Crystal record: K2ZnGeSe4 (P4/nbm)

This crystal was built from Rb2ZnGeSe4 (I-42m; itself a constructed crystal) by rearranging the Zn and Ge atoms into a pattern of space group P4/nbm, then replacing Rb by K.

Method
We optimised the atoms and lattice with plane-wave HSE06 in VASP, keeping the symmetry. For comparison we relaxed it with r2SCAN (VASP) and the machine-learned potential SevenNet-0.

Computing times, on virtual CPUs of a shared Intel Xeon server
Method | k-points | One run
HSE06 (VASP) | 3×2×2 | 5.8 min on 16 CPUs
r2SCAN (VASP) | 4×3×3 | 6.1 min on 4 CPUs
B3LYP (VASP) | 2×2×2 | 2.8 min on 12 CPUs
SevenNet-0 | n/a | under 1 s on 1 CPU
One run is the wall time to compute the 16-atom cell from scratch, at fixed geometry with those k-points, plus any analysis of its bands, orbitals and charges, which differs between methods. Semilocal runs correct the energies, forces and stresses of HSE06 (VASP) for a coarse k-mesh, and a single run's time leaves them out.

The HSE06 k-mesh is coarse, which can put its gap about 0.05 eV off.

Structure
The crystal is tetragonal (P4/nbm). Its primitive cell in extended XYZ format, in Å:
16
Lattice="0 0 6.585 -8.0941 0 0 0 -8.0941 0" pbc="T T T"
Zn 0 0 0
Zn -4.047 -4.047 0
Ge -4.047 -4.047 3.292
Ge 0 0 3.292
Se -6.819 -6.819 4.848
Se -2.772 -2.772 1.737
Se -1.275 -6.819 1.737
Se -5.322 -2.772 4.848
Se -5.322 -5.322 1.737
Se -1.275 -1.275 4.848
Se -6.819 -1.275 1.737
Se -2.772 -5.322 4.848
K -4.047 0 0
K 0 -4.047 3.292
K 0 -4.047 0
K -4.047 0 3.292

Zn has 4 Se at 2.50 Å; Ge has 4 Se at 2.38 Å.

Properties
Property | HSE06 | r2SCAN | SevenNet-0
Band gap (eV) | 2.37 | 1.65 | n/a
Formation energy (eV/atom) | −0.915 | −0.957 | −0.838
Volume per atom (Å³) | 26.96 | 26.42 | 27.71
Bulk modulus (GPa) | n/a | n/a | 19
Harmonic-mean electron mass (m_e) | n/a | 0.555 | n/a
Harmonic-mean hole mass (m_e) | n/a | 0.97 | n/a

In HSE06 the gap is indirect.

Stability
At 0 K, SevenNet-0 finds no imaginary vibration in a supercell of 32 atoms.